Relaxed structures from a DFT study of a vacancy of B in BAs (F-43m)

They can include metastable forms and reference structures, such as a clean host or a free molecule. Learned potentials proposed many of the starting structures, and made any amorphous part.

A periodic cell (As128B127, charge -2, net moment 1 μB), relaxed in HSE06:
255
Lattice="-9.5425 9.5425 9.5425 9.5425 -9.5425 9.5425 9.5425 9.5425 -9.5425" pbc="T T T"
As 8.352 8.349 -8.347
B 9.545 7.158 -7.152
B 7.157 9.544 -7.155
As 8.357 5.965 -5.954
As 5.972 8.35 -5.956
B 4.776 4.775 -4.766
B 9.554 4.779 -4.757
B 7.17 7.161 -4.757
B 4.772 9.544 -4.77
As 3.58 3.582 -3.575
As 8.357 3.582 -3.571
As 5.973 5.965 -3.571
As 3.581 8.349 -3.576
As 5.968 10.734 -3.577
As 10.757 5.962 -3.55
As 8.378 8.345 -3.549
B 4.774 2.387 -2.385
B 9.552 2.391 -2.376
B 2.387 4.774 -2.382
B 7.17 4.779 -2.374
B 11.97 4.766 -2.377
B 4.776 7.158 -2.383
B 2.384 9.538 -2.38
B 7.166 9.544 -2.38
B 4.77 11.93 -2.388
B 9.594 7.166 -2.333
As 3.578 1.192 -1.194
As 8.349 1.195 -1.192
As 13.12 1.195 -1.192
As 1.192 3.578 -1.193
As 5.971 3.578 -1.189
As 10.743 3.594 -1.184
As 15.508 3.57 -1.191
As 3.581 5.964 -1.191
As 8.377 5.961 -1.171
As 1.191 8.347 -1.19
As 5.973 8.348 -1.189
As 3.579 10.735 -1.193
As 1.193 13.121 -1.194
B 9.542 0 0.001
B 14.314 0 0
B 2.385 2.385 0
B 7.15 2.375 0.009
B 11.928 2.388 0
B 16.706 2.375 -0.009
B 4.775 4.771 0.002
B 9.549 4.766 0.042
B 14.307 4.765 -0.042
B 2.385 7.155 0
B 7.168 7.157 0.004
B -0.003 9.542 0.002
B 4.774 9.542 -0.002
B 2.385 11.928 0
B 0.003 14.316 0.002
B 2.385 16.698 0
As 3.575 -1.196 1.195
As 8.349 -1.193 1.193
As 13.123 -1.192 1.195
As 1.192 1.192 1.194
As 5.958 1.186 1.193
As 10.735 1.195 1.193
As 15.507 1.195 1.193
As 3.579 3.578 1.193
As 8.348 3.57 1.191
As 13.113 3.594 1.185
As 1.19 5.964 1.191
As 5.971 5.963 1.194
As 10.775 6.01 1.152
As 3.58 8.347 1.19
As 8.367 8.342 1.198
As 1.192 10.735 1.193
As 5.967 10.734 1.192
As -1.189 13.125 1.195
As 3.578 13.121 1.194
As 1.194 15.507 1.196
B 4.768 -2.387 2.389
B 14.318 -2.384 2.39
B 2.384 -0.001 2.389
B 7.153 -0.004 2.388
B 11.927 0 2.387
B -0.003 2.387 2.385
B 4.768 2.382 2.388
B 9.538 2.38 2.39
B 14.304 2.391 2.377
B 2.384 4.774 2.383
B 7.158 4.765 2.389
B 11.886 4.766 2.378
B 9.54 7.117 2.388
B -0.005 7.158 2.383
B 4.774 7.155 2.383
B 2.387 9.538 2.381
B 7.163 9.536 2.38
B 0.001 11.93 2.389
B 4.773 11.925 2.383
B -2.381 14.317 2.391
B 2.387 14.314 2.39
As 3.579 -3.58 3.587
As 13.124 -3.577 3.582
As 1.196 -1.195 3.588
As 5.963 -1.196 3.583
As 10.736 -1.193 3.579
As -1.191 1.192 3.583
As 3.577 1.191 3.583
As 8.348 1.189 3.58
As 13.12 1.195 3.579
As 1.191 3.582 3.575
As 5.963 3.577 3.579
As 10.737 3.571 3.579
As 15.499 3.582 3.571
As -1.203 5.965 3.572
As 3.579 5.965 3.576
As 8.344 5.966 3.584
As 13.099 5.961 3.55
As 1.19 8.349 3.576
As 5.968 8.346 3.578
As 10.73 8.342 3.56
As -1.198 10.734 3.577
As 3.578 10.729 3.573
As -3.577 13.122 3.58
As 1.196 13.12 3.586
B 9.544 -4.77 4.772
B 2.389 -2.385 4.784
B 7.165 -2.395 4.763
B 11.929 -2.385 4.774
B 0.005 0.001 4.781
B 4.765 -0.006 4.778
B 9.54 -0.004 4.775
B -2.389 2.389 4.768
B 2.382 2.392 4.768
B 7.154 2.382 4.774
B 11.919 2.376 4.778
B -0.005 4.774 4.767
B 4.769 4.772 4.771
B 9.539 4.765 4.769
B 14.302 4.779 4.758
B 7.148 7.147 4.78
B -2.4 7.161 4.758
B 2.384 7.157 4.769
B 11.925 7.157 4.76
B -0.001 9.544 4.771
B 4.774 9.538 4.768
B -2.382 11.932 4.775
B 2.394 11.918 4.765
B 4.775 14.308 4.774
As 8.35 -5.965 5.964
As 5.969 -3.576 5.959
As 10.734 -3.577 5.967
As 3.583 -1.201 5.983
As 8.346 -1.196 5.965
As 1.2 1.197 5.967
As 5.961 1.191 5.967
As 10.735 1.186 5.97
As -1.195 3.579 5.963
As 3.578 3.582 5.962
As 8.349 3.577 5.965
As 13.118 3.578 5.957
As -3.586 5.965 5.954
As 1.19 5.965 5.961
As 5.958 5.965 5.97
As 10.735 5.963 5.956
As 3.578 8.35 5.964
As 8.35 8.346 5.96
As -1.201 8.35 5.956
As -3.58 10.734 5.96
As 1.193 10.737 5.964
As 5.965 10.732 5.963
As 3.577 13.113 5.964
B 7.155 -4.777 7.154
B 4.773 -2.426 7.155
B 9.539 -2.387 7.16
B 2.382 0.008 7.164
B 7.151 -0.006 7.163
B -0.001 2.386 7.157
B 4.772 2.394 7.157
B 9.54 2.383 7.16
B -2.391 4.775 7.152
B 2.383 4.773 7.156
B 7.157 4.772 7.159
B 11.927 4.771 7.153
B -4.774 7.158 7.152
B -0.005 7.159 7.153
B 4.767 7.156 7.161
B 9.545 7.155 7.154
B -7.155 9.542 7.154
B -2.387 9.544 7.156
B 2.386 9.543 7.157
B 7.161 9.538 7.155
B 4.776 11.923 7.153
As 8.342 -3.58 8.349
As 5.946 -1.2 8.345
As 3.584 1.202 8.344
As -3.583 3.582 8.348
As 1.192 3.58 8.35
As -5.966 5.964 8.347
As -1.196 5.965 8.347
As 8.352 5.965 8.349
As -8.347 8.347 8.348
As -3.581 8.349 8.347
As 1.191 8.351 8.348
As 3.539 -3.532 8.392
As 1.271 -1.177 8.431
As -1.191 1.197 8.358
As 8.346 1.192 8.351
As 5.967 3.582 8.351
As 3.576 5.965 8.352
As 5.964 8.35 8.35
B 9.539 -4.771 9.541
B 7.145 -2.385 9.539
B 0.006 0.009 9.539
B 4.765 0.009 9.546
B -2.39 2.392 9.539
B 2.385 2.388 9.543
B 7.161 2.392 9.546
B -4.775 4.774 9.541
B -0.001 4.774 9.541
B 4.772 4.774 9.545
B -2.388 7.157 9.542
B 2.385 7.158 9.543
B 7.159 7.157 9.544
B -9.538 9.538 9.541
B -4.777 9.538 9.544
As 8.343 -5.965 10.732
As 5.936 -3.581 10.714
As 3.499 -1.177 10.655
As 8.341 -1.195 10.732
As 1.187 1.202 10.741
As 5.962 1.197 10.728
As -1.196 3.582 10.735
As 3.579 3.58 10.736
As -3.581 5.965 10.736
As 1.194 5.965 10.734
As 5.967 5.965 10.739
B 7.143 -4.764 11.917
B 4.72 -2.377 11.876
B 2.389 0.008 11.921
B 7.147 0.001 11.923
B -0.001 2.394 11.929
B 4.772 2.386 11.929
B -2.386 4.772 11.927
B 2.388 4.774 11.929
B 0.004 7.156 11.924
As 5.935 -1.198 13.092
As -1.19 1.191 13.118
As 3.57 1.197 13.118
As -3.579 3.577 13.121
As 1.193 3.582 13.124
As -1.187 5.965 13.116
B 0.005 -0.006 14.308
B 4.766 0.001 14.304
B -2.383 2.382 14.311
B 2.389 2.392 14.318
As 3.575 -1.195 15.498
As 1.194 1.192 15.503
B 0.002 2.382 16.697
As -1.187 1.186 17.892

A periodic cell (As128B127, charge -2, net moment 1 μB), relaxed in HSE06:
255
Lattice="-9.5425 9.5425 9.5425 9.5425 -9.5425 9.5425 9.5425 9.5425 -9.5425" pbc="T T T"
As 8.353 8.348 -8.346
B 7.158 9.542 -7.155
B 9.545 7.159 -7.149
As 8.354 5.967 -5.952
As 5.964 8.35 -5.962
B 4.772 4.774 -4.77
B 9.552 4.782 -4.752
B 7.157 7.164 -4.766
As 3.578 3.578 -3.579
As 8.352 3.582 -3.571
As 13.117 3.584 -3.562
As 5.965 5.965 -3.576
As 8.355 8.346 -3.561
As 3.578 8.35 -3.578
As 5.962 10.737 -3.579
As 10.744 5.972 -3.541
B 9.546 2.386 -2.379
B 14.319 2.384 -2.384
B 2.386 4.771 -2.385
B 7.157 4.775 -2.379
B 11.953 4.783 -2.352
B 4.771 7.158 -2.384
B 2.384 9.543 -2.385
B 7.155 9.548 -2.384
B 4.766 11.934 -2.391
B 9.555 7.18 -2.35
As 8.345 1.192 -1.192
As 13.121 1.194 -1.191
As 1.193 3.575 -1.194
As 5.962 3.575 -1.192
As 10.732 3.586 -1.185
As 3.578 5.964 -1.192
As 8.356 5.961 -1.185
As 1.192 8.35 -1.192
As 5.965 8.351 -1.191
As 3.577 10.738 -1.194
As 1.194 13.125 -1.195
B 9.54 -0.001 0.002
B 14.315 -0.001 -0.001
B 2.385 2.382 0
B 7.142 2.371 0.006
B 11.928 2.387 0
B 0 4.769 -0.001
B 4.77 4.769 0.002
B 9.523 4.752 0.024
B 2.385 7.157 0
B 7.158 7.157 0.001
B 0 9.545 0.002
B 4.77 9.545 -0.001
B 2.385 11.932 0
B 0.006 14.321 0.002
As 10.755 5.988 1.099
As 3.574 -1.196 1.197
As 8.346 -1.193 1.195
As 13.121 -1.192 1.192
As 1.194 1.189 1.196
As 5.953 1.183 1.195
As 10.734 1.194 1.192
As 15.51 1.192 1.192
As -1.192 3.575 1.192
As 3.577 3.575 1.195
As 8.335 3.565 1.188
As 13.123 3.585 1.186
As 1.192 5.964 1.192
As 5.965 5.963 1.192
As 3.578 8.35 1.192
As 8.355 8.352 1.187
As 1.193 10.739 1.195
As 5.962 10.739 1.192
As -1.184 13.131 1.195
As 3.576 13.125 1.196
As 1.196 15.51 1.197
B 4.767 -2.387 2.393
B 9.542 -2.387 2.385
B 14.314 -2.384 2.386
B 2.383 -0.003 2.393
B 7.15 -0.005 2.391
B 11.926 0 2.385
B 0 2.384 2.387
B 4.766 2.38 2.391
B 9.536 2.384 2.385
B 14.309 2.386 2.379
B 2.384 4.771 2.385
B 7.154 4.766 2.385
B 11.902 4.783 2.352
B 9.551 7.132 2.354
B -0.001 7.158 2.385
B 4.771 7.156 2.385
B -2.385 9.548 2.385
B 2.386 9.543 2.385
B 7.156 9.539 2.38
B 0.004 11.934 2.391
B 4.77 11.93 2.387
B -2.38 14.318 2.392
B 2.387 14.317 2.393
As 13.111 5.972 3.541
As 3.576 -3.577 3.593
As 8.349 -3.578 3.579
As 13.121 -3.578 3.578
As 1.194 -1.194 3.593
As 5.959 -1.196 3.59
As 10.734 -1.193 3.578
As -1.191 1.191 3.585
As 3.575 1.188 3.59
As 8.347 1.191 3.579
As 13.12 1.194 3.577
As 1.192 3.578 3.58
As 5.962 3.577 3.579
As 10.739 3.583 3.563
As -1.195 5.965 3.577
As 3.578 5.964 3.578
As 8.353 5.968 3.564
As 5.965 8.349 3.577
As 1.192 8.35 3.578
As -1.192 10.737 3.579
As 3.578 10.736 3.58
As -3.577 13.123 3.579
As 1.195 13.125 3.59
B 4.771 -4.772 4.784
B 2.385 -2.385 4.792
B 7.158 -2.393 4.775
B 11.928 -2.385 4.772
B -0.001 0 4.784
B 4.761 -0.01 4.789
B 9.54 -0.002 4.773
B 14.311 0.002 4.77
B -2.39 2.389 4.769
B 2.378 2.386 4.776
B 7.153 2.382 4.774
B 11.921 2.385 4.767
B -0.002 4.774 4.77
B 4.768 4.77 4.773
B 9.541 4.771 4.759
B 7.155 7.15 4.768
B -2.387 7.164 4.766
B 2.385 7.157 4.772
B 0.002 9.544 4.773
B 4.772 9.54 4.77
B -2.383 11.932 4.774
B 2.392 11.928 4.776
As 5.96 -3.574 5.979
As 10.735 -3.579 5.965
As 3.571 -1.201 6.001
As 8.348 -1.194 5.966
As 1.196 1.188 5.98
As 5.961 1.19 5.971
As 10.735 1.193 5.963
As -1.195 3.58 5.964
As 3.577 3.577 5.966
As 8.351 3.58 5.959
As 13.117 3.583 5.953
As -3.584 5.967 5.953
As 1.192 5.964 5.965
As 5.963 5.964 5.964
As 10.736 5.966 5.95
As -1.194 8.35 5.963
As 3.578 8.35 5.965
As 8.353 8.347 5.953
As -3.581 10.733 5.959
As 1.193 10.737 5.966
As 5.965 10.734 5.964
B 11.926 4.774 7.15
B -4.775 7.159 7.15
B 9.545 7.155 7.15
B 7.158 -4.777 7.158
B 4.761 -2.411 7.189
B 9.542 -2.387 7.158
B 2.362 -0.011 7.19
B 7.157 -0.003 7.163
B -0.006 2.387 7.158
B 4.767 2.386 7.163
B 9.542 2.387 7.156
B -2.392 4.776 7.152
B 2.384 4.771 7.158
B 7.158 4.772 7.156
B -0.001 7.158 7.157
B 4.771 7.156 7.158
B -2.388 9.542 7.156
B 2.386 9.543 7.158
B 7.162 9.538 7.152
B -4.772 11.927 7.156
As -3.589 3.588 8.348
As -5.968 5.967 8.346
As -1.197 5.965 8.348
As 8.353 5.966 8.347
As -8.347 8.346 8.346
As -3.583 8.348 8.347
As 5.967 8.349 8.348
As -5.966 10.731 8.347
As 5.977 -5.978 8.355
As 3.558 -3.554 8.444
As 8.348 -3.579 8.351
As 1.216 -1.212 8.447
As 5.958 -1.19 8.356
As -1.207 1.207 8.355
As 3.581 1.188 8.356
As 8.35 1.197 8.351
As 1.191 3.577 8.351
As 5.967 3.58 8.351
As 3.578 5.964 8.351
As 1.192 8.35 8.351
B 7.171 -7.171 9.537
B 4.79 -4.79 9.519
B 7.155 -2.386 9.543
B -0.019 0.019 9.522
B -2.4 2.4 9.537
B 2.385 2.385 9.543
B 7.17 2.4 9.548
B -4.779 4.778 9.541
B -0.003 4.772 9.541
B 4.773 4.772 9.544
B -7.157 7.157 9.543
B -2.39 7.157 9.543
B 2.385 7.157 9.543
B 7.16 7.157 9.543
B -9.536 9.536 9.541
B -4.779 9.536 9.544
B 4.79 0.019 9.563
As 3.555 -1.212 10.639
As 5.957 -3.582 10.728
As 8.348 -1.192 10.734
As 1.189 1.188 10.73
As 5.977 1.207 10.73
As -1.197 3.58 10.735
As 3.579 3.577 10.734
As -3.583 5.966 10.738
As 1.192 5.964 10.735
As 5.967 5.965 10.737
B 7.156 -4.768 11.922
B 4.757 -2.363 11.893
B 2.408 -0.011 11.895
B 0.003 2.386 11.923
B 4.776 2.387 11.927
B -2.388 4.772 11.93
B 2.386 4.771 11.927
As 5.96 -5.961 13.114
As 1.199 -1.201 13.085
As 5.957 -1.197 13.104
As -1.191 1.19 13.115
As 3.574 1.188 13.105
As -3.581 3.58 13.127
As 1.193 3.577 13.119
B 4.76 -4.761 14.296
B 2.385 -2.386 14.293
B 0.009 -0.01 14.296
B 4.771 0 14.301
B -2.383 2.382 14.311
B 2.392 2.386 14.31
B 0.002 4.77 14.313
As 3.576 -1.194 15.493
As 1.195 1.188 15.496
As -1.192 3.577 15.506
B 2.387 -0.003 16.692
B 0.004 2.38 16.694
As -1.183 1.183 17.891

A periodic cell (As128B127, net moment 3 μB), relaxed in DD-r2SCAN (10.7% exact exchange):
255
Lattice="-9.5469 9.5469 9.5469 9.5469 -9.5469 9.5469 9.5469 9.5469 -9.5469" pbc="T T T"
As 8.353 8.353 -8.354
B 9.546 7.16 -7.16
B 7.16 9.547 -7.16
As 8.353 5.967 -5.966
As 5.967 8.354 -5.966
B 4.773 4.773 -4.773
B 9.546 4.773 -4.773
B 7.16 7.16 -4.773
B 4.773 9.547 -4.773
As 3.579 3.581 -3.58
As 8.353 3.58 -3.579
As 13.127 3.58 -3.58
As 5.966 5.967 -3.58
As 10.74 5.966 -3.58
As 3.579 8.353 -3.58
As 8.353 8.354 -3.58
As 5.966 10.74 -3.58
As 3.58 13.127 -3.58
B 4.771 2.388 -2.386
B 9.546 2.385 -2.386
B 14.321 2.388 -2.387
B 2.386 4.774 -2.386
B 7.16 4.773 -2.387
B 11.933 4.773 -2.386
B 4.773 7.16 -2.386
B 9.546 7.16 -2.386
B 2.386 9.546 -2.387
B 7.16 9.547 -2.386
B 4.771 11.932 -2.387
B 2.386 14.32 -2.386
As 3.58 1.194 -1.193
As 8.353 1.192 -1.194
As 13.127 1.194 -1.191
As 1.193 3.58 -1.193
As 5.966 3.58 -1.193
As 10.739 3.58 -1.194
As 3.579 5.967 -1.193
As 8.353 5.966 -1.193
As 1.193 8.353 -1.193
As 5.966 8.354 -1.193
As 3.579 10.74 -1.193
As 1.193 13.127 -1.193
As 5.966 13.126 -1.191
B -0.001 -0.001 0
B 4.773 -0.001 0
B 14.318 -0.001 -0.001
B 2.386 2.387 0
B 7.16 2.387 0
B 11.932 2.385 -0.001
B 0 4.773 0
B 4.773 4.774 0
B 9.546 4.773 0
B 2.386 7.16 0
B 7.16 7.161 0
B -0.001 9.547 0
B 4.773 9.547 0
B 2.386 11.934 0
B 0 14.321 0
As 3.58 -1.193 1.194
As 8.353 -1.194 1.192
As 13.127 -1.192 1.194
As 1.193 1.193 1.193
As 5.967 1.193 1.193
As 10.741 1.194 1.194
As 15.513 1.193 1.194
As -1.194 3.58 1.194
As 3.58 3.58 1.194
As 8.353 3.58 1.194
As 13.127 3.58 1.194
As 1.192 5.967 1.194
As 5.967 5.966 1.193
As 10.739 5.967 1.193
As -1.193 8.353 1.194
As 3.58 8.354 1.194
As 8.353 8.354 1.193
As 1.193 10.74 1.194
As 5.966 10.74 1.194
As -1.195 13.128 1.193
As 3.58 13.127 1.194
As 1.193 15.514 1.193
B 4.771 -2.386 2.388
B 9.546 -2.387 2.385
B 14.321 -2.388 2.388
B 2.386 0 2.387
B 7.16 -0.001 2.387
B 11.932 -0.001 2.385
B -0.002 2.385 2.385
B 4.773 2.387 2.387
B 9.545 2.388 2.388
B 14.32 2.387 2.387
B -2.387 4.774 2.387
B 2.385 4.774 2.389
B 7.16 4.774 2.387
B 11.933 4.773 2.387
B -0.001 7.16 2.389
B 4.774 7.161 2.385
B 9.546 7.16 2.387
B -2.386 9.546 2.389
B 2.386 9.546 2.387
B 7.16 9.547 2.387
B 0 11.935 2.385
B 4.773 11.934 2.387
B -2.387 14.32 2.387
B 2.386 14.321 2.387
As 3.579 -3.581 3.581
As 8.354 -3.58 3.58
As 13.127 -3.58 3.58
As 1.193 -1.193 3.581
As 5.966 -1.193 3.58
As 10.739 -1.194 3.58
As -1.194 1.193 3.58
As 3.58 1.193 3.58
As 8.353 1.194 3.58
As 13.127 1.193 3.58
As -3.58 3.581 3.581
As 1.194 3.579 3.58
As 5.966 3.58 3.58
As 10.74 3.581 3.581
As -1.193 5.967 3.582
As 3.58 5.965 3.58
As 8.353 5.967 3.581
As -3.581 8.355 3.58
As 1.192 8.353 3.582
As 5.966 8.354 3.58
As -1.196 10.741 3.58
As 3.579 10.739 3.581
As -3.581 13.127 3.58
As 1.193 13.127 3.58
B 4.773 -4.773 4.774
B 9.546 -4.773 4.773
B 2.386 -2.386 4.774
B 7.16 -2.387 4.773
B 11.933 -2.387 4.773
B 0 0 4.774
B 4.773 0 4.774
B 9.546 0 4.773
B -2.387 2.387 4.774
B 2.385 2.388 4.775
B 7.16 2.387 4.774
B 11.933 2.387 4.774
B -4.774 4.774 4.774
B -0.001 4.777 4.778
B 4.771 4.774 4.775
B 9.546 4.774 4.774
B -2.383 7.16 4.778
B 2.382 7.161 4.778
B 7.159 7.16 4.774
B -4.773 9.546 4.775
B 0 9.543 4.778
B 4.773 9.546 4.774
B -2.386 11.932 4.775
B 2.386 11.934 4.774
As 8.353 -5.967 5.967
As 5.966 -3.58 5.967
As 10.74 -3.58 5.967
As 3.579 -1.193 5.967
As 8.353 -1.194 5.967
As 1.192 1.194 5.968
As 5.967 1.193 5.966
As 10.739 1.193 5.967
As -1.193 3.582 5.968
As 3.58 3.579 5.965
As 8.353 3.58 5.967
As -3.579 5.967 5.968
As 1.196 5.964 5.964
As 5.966 5.967 5.968
As 10.74 5.967 5.967
As -5.967 8.353 5.968
As -1.197 8.357 5.964
As 3.578 8.353 5.968
As 8.352 8.353 5.967
As -3.581 10.741 5.965
As 1.192 10.739 5.968
As 5.966 10.74 5.967
B 9.546 -7.16 7.16
B 7.16 -4.773 7.16
B 4.773 -2.387 7.16
B 9.546 -2.387 7.16
B 2.386 0 7.16
B 7.16 -0.001 7.161
B -0.001 2.388 7.16
B 4.774 2.385 7.161
B 9.546 2.387 7.16
B -2.383 4.777 7.16
B 2.382 4.777 7.161
B 7.159 4.773 7.16
B -4.772 7.16 7.16
B 4.771 7.16 7.16
B 9.546 7.16 7.16
B -7.161 9.547 7.16
B -2.383 9.543 7.161
B 2.382 9.543 7.16
B 7.159 9.547 7.161
As 8.353 -8.354 8.354
As 5.967 -5.966 8.354
As 3.579 -3.58 8.354
As 8.353 -3.58 8.354
As 1.193 -1.193 8.354
As 5.966 -1.194 8.354
As -1.193 1.194 8.353
As 3.58 1.193 8.354
As 8.353 1.193 8.354
As 1.192 3.582 8.353
As 5.966 3.58 8.354
As -5.967 5.967 8.353
As -1.197 5.964 8.357
As 3.578 5.967 8.353
As 8.352 5.967 8.354
As -8.354 8.353 8.354
As -3.579 8.353 8.353
As 1.196 8.357 8.357
As 5.966 8.353 8.353
B 7.16 -7.16 9.547
B 4.773 -4.774 9.547
B 2.386 -2.387 9.547
B 7.16 -2.387 9.547
B -0.001 0 9.547
B 4.773 0 9.547
B -2.386 2.388 9.546
B 2.386 2.387 9.547
B 7.16 2.387 9.547
B -4.773 4.775 9.546
B 0 4.777 9.543
B 4.773 4.774 9.547
B -7.161 7.16 9.547
B -2.383 7.161 9.543
B 2.382 7.16 9.543
B 7.159 7.16 9.547
B -0.001 9.543 9.543
As 5.966 -3.58 10.741
As 3.579 -1.193 10.74
As 1.193 1.194 10.741
As 5.966 1.193 10.741
As -1.196 3.579 10.741
As 3.579 3.581 10.74
As -3.581 5.965 10.741
As 1.192 5.967 10.739
As 5.966 5.967 10.741
B 4.771 -2.388 11.932
B 2.386 0 11.934
B 0 2.385 11.935
B 4.773 2.387 11.934
B -2.386 4.775 11.932
B 2.386 4.774 11.934
As 3.58 -3.58 13.127
As 1.193 -1.194 13.127
As -1.195 1.193 13.128
As 3.58 1.193 13.127
As -3.581 3.58 13.127
As 1.193 3.58 13.127
B 2.386 -2.387 14.321
B 0 -0.001 14.321
B -2.387 2.387 14.321
B 2.386 2.387 14.321
As 1.193 1.193 15.514
